Relaxed structures from a DFT study of CH2CCH2 adsorbed on Mo/N-terminated β-Mo2N(001)

They can include metastable forms and reference structures, such as a clean host or a free molecule. Learned potentials proposed many of the starting structures, and made any amorphous part.

A slab (C3H4Mo72N36), relaxed in rev-vdW-DF2 with the first 72 atoms held:
115
Lattice="12.0037 0 0 -3.0009 9.0027 0 0 0 27.5" pbc="T T F"
Mo 1.511 1.5 6
Mo 7.512 1.5 6
Mo -1.49 4.501 6
Mo 4.511 4.501 6
Mo 1.51 7.502 6
Mo 7.512 7.502 6
N 0.01 0 6.094
N 6.012 0 6.094
N 3.011 3.001 6.094
N 9.013 3.001 6.094
N 0.01 6.002 6.094
N 6.012 6.002 6.094
Mo 4.511 1.5 6.189
Mo 10.513 1.5 6.189
Mo 1.511 4.501 6.189
Mo 7.512 4.501 6.189
Mo -1.49 7.502 6.189
Mo 4.511 7.502 6.189
Mo 3.011 0 7.997
Mo 9.013 0 7.997
Mo 0.01 3.001 7.997
Mo 6.012 3.001 7.997
Mo 3.011 6.002 7.997
Mo 9.013 6.002 7.997
N 1.511 1.5 8.091
N 7.512 1.5 8.091
N -1.49 4.501 8.091
N 4.511 4.501 8.091
N 1.51 7.502 8.091
N 7.512 7.502 8.091
Mo 0.01 0 8.185
Mo 6.012 0 8.185
Mo 3.011 3.001 8.185
Mo 9.013 3.001 8.185
Mo 0.01 6.002 8.185
Mo 6.012 6.002 8.185
Mo 4.511 1.5 9.993
Mo 10.513 1.5 9.993
Mo 1.511 4.501 9.993
Mo 7.512 4.501 9.993
Mo -1.49 7.502 9.993
Mo 4.511 7.502 9.993
N 3.011 0 10.088
N 9.013 0 10.088
N 0.01 3.001 10.088
N 6.012 3.001 10.088
N 3.011 6.002 10.088
N 9.013 6.002 10.088
Mo 1.511 1.5 10.182
Mo 7.512 1.5 10.182
Mo -1.49 4.501 10.182
Mo 4.511 4.501 10.182
Mo 1.51 7.502 10.182
Mo 7.512 7.502 10.182
Mo 0.01 0 11.99
Mo 6.012 0 11.99
Mo 3.011 3.001 11.99
Mo 9.013 3.001 11.99
Mo 0.01 6.002 11.99
Mo 6.012 6.002 11.99
N 4.511 1.5 12.084
N 10.513 1.5 12.084
N 1.511 4.501 12.084
N 7.512 4.501 12.084
N -1.49 7.502 12.084
N 4.511 7.502 12.084
Mo 3.011 0 12.178
Mo 9.013 0 12.178
Mo 0.01 3.001 12.178
Mo 6.012 3.001 12.178
Mo 3.011 6.002 12.178
Mo 9.013 6.002 12.178
N 3.017 2.982 14.04
N 6.007 5.998 14.049
N -0.003 0.01 14.063
N 9.014 3.004 14.055
Mo -1.504 4.528 14.132
Mo 4.502 4.485 14.114
N 0.004 6.019 14.064
N 3.021 8.989 14.06
Mo 1.538 1.512 14.183
Mo 7.526 1.484 14.159
Mo 1.508 4.487 14.229
Mo 1.479 7.508 14.174
Mo 7.493 7.517 14.16
Mo 4.502 1.482 14.258
Mo 10.47 1.472 14.255
Mo 7.509 4.5 14.255
Mo -1.481 7.526 14.258
Mo 4.546 7.525 14.257
Mo 9.013 0.002 15.981
Mo 6.016 2.994 15.969
Mo 0.027 3.064 15.982
Mo 6.069 6.025 16.043
Mo 9 6.022 15.97
Mo 0.012 8.997 16.016
Mo 0.024 0.002 16.053
Mo 6.004 0.021 16.051
Mo 8.949 2.985 16.05
Mo 2.932 3.098 16.136
Mo 0.072 5.885 16.101
Mo 3.003 5.954 16.05
N 4.606 4.492 16.214
N 10.409 4.507 16.245
N 1.513 1.502 16.333
N 1.496 7.52 16.316
N 7.505 1.468 16.351
N 7.52 7.542 16.35
C 2.238 4.424 17.694
C 0.78 4.473 17.745
H 0.279 3.466 17.985
C 2.992 5.481 18.283
H 0.31 5.144 18.502
H 4.031 5.311 18.572
H 2.462 6.208 18.915

A slab (C3H4Mo72N36), relaxed in rev-vdW-DF2 with the first 72 atoms held:
115
Lattice="12.0037 0 0 -3.0009 9.0027 0 0 0 27.5" pbc="T T F"
Mo 1.511 1.5 6
Mo 7.512 1.5 6
Mo -1.49 4.501 6
Mo 4.511 4.501 6
Mo 1.51 7.502 6
Mo 7.512 7.502 6
N 0.01 0 6.094
N 6.012 0 6.094
N 3.011 3.001 6.094
N 9.013 3.001 6.094
N 0.01 6.002 6.094
N 6.012 6.002 6.094
Mo 4.511 1.5 6.189
Mo 10.513 1.5 6.189
Mo 1.511 4.501 6.189
Mo 7.512 4.501 6.189
Mo -1.49 7.502 6.189
Mo 4.511 7.502 6.189
Mo 3.011 0 7.997
Mo 9.013 0 7.997
Mo 0.01 3.001 7.997
Mo 6.012 3.001 7.997
Mo 3.011 6.002 7.997
Mo 9.013 6.002 7.997
N 1.511 1.5 8.091
N 7.512 1.5 8.091
N -1.49 4.501 8.091
N 4.511 4.501 8.091
N 1.51 7.502 8.091
N 7.512 7.502 8.091
Mo 0.01 0 8.185
Mo 6.012 0 8.185
Mo 3.011 3.001 8.185
Mo 9.013 3.001 8.185
Mo 0.01 6.002 8.185
Mo 6.012 6.002 8.185
Mo 4.511 1.5 9.993
Mo 10.513 1.5 9.993
Mo 1.511 4.501 9.993
Mo 7.512 4.501 9.993
Mo -1.49 7.502 9.993
Mo 4.511 7.502 9.993
N 3.011 0 10.088
N 9.013 0 10.088
N 0.01 3.001 10.088
N 6.012 3.001 10.088
N 3.011 6.002 10.088
N 9.013 6.002 10.088
Mo 1.511 1.5 10.182
Mo 7.512 1.5 10.182
Mo -1.49 4.501 10.182
Mo 4.511 4.501 10.182
Mo 1.51 7.502 10.182
Mo 7.512 7.502 10.182
Mo 0.01 0 11.99
Mo 6.012 0 11.99
Mo 3.011 3.001 11.99
Mo 9.013 3.001 11.99
Mo 0.01 6.002 11.99
Mo 6.012 6.002 11.99
N 4.511 1.5 12.084
N 10.513 1.5 12.084
N 1.511 4.501 12.084
N 7.512 4.501 12.084
N -1.49 7.502 12.084
N 4.511 7.502 12.084
Mo 3.011 0 12.178
Mo 9.013 0 12.178
Mo 0.01 3.001 12.178
Mo 6.012 3.001 12.178
Mo 3.011 6.002 12.178
Mo 9.013 6.002 12.178
N 0.015 5.984 14.04
N 3.005 9 14.048
N 0.004 0.018 14.065
N 3.02 2.989 14.06
N 8.999 3.013 14.063
N 6.012 6.006 14.055
Mo 1.501 7.487 14.113
Mo 7.498 7.528 14.132
Mo 1.478 1.506 14.174
Mo 7.492 1.516 14.16
Mo -1.464 4.514 14.184
Mo 4.523 4.485 14.159
Mo -1.492 7.489 14.23
Mo 4.545 1.523 14.257
Mo 10.522 1.524 14.258
Mo 1.5 4.484 14.258
Mo 7.469 4.474 14.255
Mo 4.508 7.502 14.255
Mo 6.07 0.024 16.043
Mo 9 0.02 15.97
Mo 0.012 2.995 16.016
Mo 6.012 3.003 15.981
Mo 3.016 5.995 15.968
Mo 9.029 6.065 15.983
Mo 3.003 3.021 16.051
Mo 9.028 3.003 16.053
Mo 5.947 5.985 16.05
Mo -0.068 6.098 16.136
Mo -2.928 8.887 16.101
Mo 0.002 8.955 16.051
N 1.606 7.494 16.213
N 7.408 7.509 16.245
N 1.495 1.518 16.317
N -1.487 4.503 16.334
N 7.52 1.541 16.35
N 4.503 4.469 16.352
C -0.759 7.423 17.696
C -2.218 7.471 17.748
H 9.289 6.462 17.985
C -0.008 8.482 18.286
H -2.69 8.14 18.506
H 1.032 8.316 18.574
H 2.461 0.205 18.917

A slab (C3H4Mo72N36), relaxed in rev-vdW-DF2 with the first 72 atoms held:
115
Lattice="12.0037 0 0 -3.0009 9.0027 0 0 0 27.5" pbc="T T F"
Mo 1.511 1.5 6
Mo 7.512 1.5 6
Mo -1.49 4.501 6
Mo 4.511 4.501 6
Mo 1.51 7.502 6
Mo 7.512 7.502 6
N 0.01 0 6.094
N 6.012 0 6.094
N 3.011 3.001 6.094
N 9.013 3.001 6.094
N 0.01 6.002 6.094
N 6.012 6.002 6.094
Mo 4.511 1.5 6.189
Mo 10.513 1.5 6.189
Mo 1.511 4.501 6.189
Mo 7.512 4.501 6.189
Mo -1.49 7.502 6.189
Mo 4.511 7.502 6.189
Mo 3.011 0 7.997
Mo 9.013 0 7.997
Mo 0.01 3.001 7.997
Mo 6.012 3.001 7.997
Mo 3.011 6.002 7.997
Mo 9.013 6.002 7.997
N 1.511 1.5 8.091
N 7.512 1.5 8.091
N -1.49 4.501 8.091
N 4.511 4.501 8.091
N 1.51 7.502 8.091
N 7.512 7.502 8.091
Mo 0.01 0 8.185
Mo 6.012 0 8.185
Mo 3.011 3.001 8.185
Mo 9.013 3.001 8.185
Mo 0.01 6.002 8.185
Mo 6.012 6.002 8.185
Mo 4.511 1.5 9.993
Mo 10.513 1.5 9.993
Mo 1.511 4.501 9.993
Mo 7.512 4.501 9.993
Mo -1.49 7.502 9.993
Mo 4.511 7.502 9.993
N 3.011 0 10.088
N 9.013 0 10.088
N 0.01 3.001 10.088
N 6.012 3.001 10.088
N 3.011 6.002 10.088
N 9.013 6.002 10.088
Mo 1.511 1.5 10.182
Mo 7.512 1.5 10.182
Mo -1.49 4.501 10.182
Mo 4.511 4.501 10.182
Mo 1.51 7.502 10.182
Mo 7.512 7.502 10.182
Mo 0.01 0 11.99
Mo 6.012 0 11.99
Mo 3.011 3.001 11.99
Mo 9.013 3.001 11.99
Mo 0.01 6.002 11.99
Mo 6.012 6.002 11.99
N 4.511 1.5 12.084
N 10.513 1.5 12.084
N 1.511 4.501 12.084
N 7.512 4.501 12.084
N -1.49 7.502 12.084
N 4.511 7.502 12.084
Mo 3.011 0 12.178
Mo 9.013 0 12.178
Mo 0.01 3.001 12.178
Mo 6.012 3.001 12.178
Mo 3.011 6.002 12.178
Mo 9.013 6.002 12.178
N 6.009 0.014 14.018
N 0.014 6.002 14.048
N 3.004 3.003 14.059
N 9.027 2.985 14.068
N 6.017 5.988 14.055
Mo 1.522 7.511 14.091
N -2.994 8.996 14.058
Mo 1.496 1.516 14.162
Mo 7.491 1.476 14.192
Mo -1.471 4.49 14.165
Mo 1.468 4.467 14.245
Mo 4.532 4.499 14.165
Mo 4.499 7.512 14.239
Mo 7.508 7.497 14.154
Mo 4.526 1.519 14.273
Mo 10.546 1.515 14.257
Mo 7.507 4.464 14.253
Mo -1.488 7.5 14.26
Mo 2.992 0.015 15.966
Mo 0.008 2.998 15.987
Mo 6.016 3.037 16.015
Mo -0.033 5.969 16.046
Mo 9.034 5.978 15.971
Mo 0.064 0.009 16.053
Mo 3.017 3.004 16.05
Mo 9.008 2.995 16.06
Mo 3.07 6.127 16.087
Mo 5.984 6.081 16.082
Mo 5.963 8.912 16.052
Mo 3.072 8.959 16.141
N 1.414 7.52 16.181
N 7.513 1.523 16.338
N 4.51 4.502 16.318
N 7.609 7.496 16.27
N 1.515 1.539 16.351
N 10.508 4.464 16.358
C 3.69 7.379 17.716
C 5.162 7.409 17.713
H 5.66 6.544 18.244
H 5.647 8.313 18.206
C 2.966 8.415 18.374
H 1.916 8.27 18.632
H 6.514 0.084 19.049
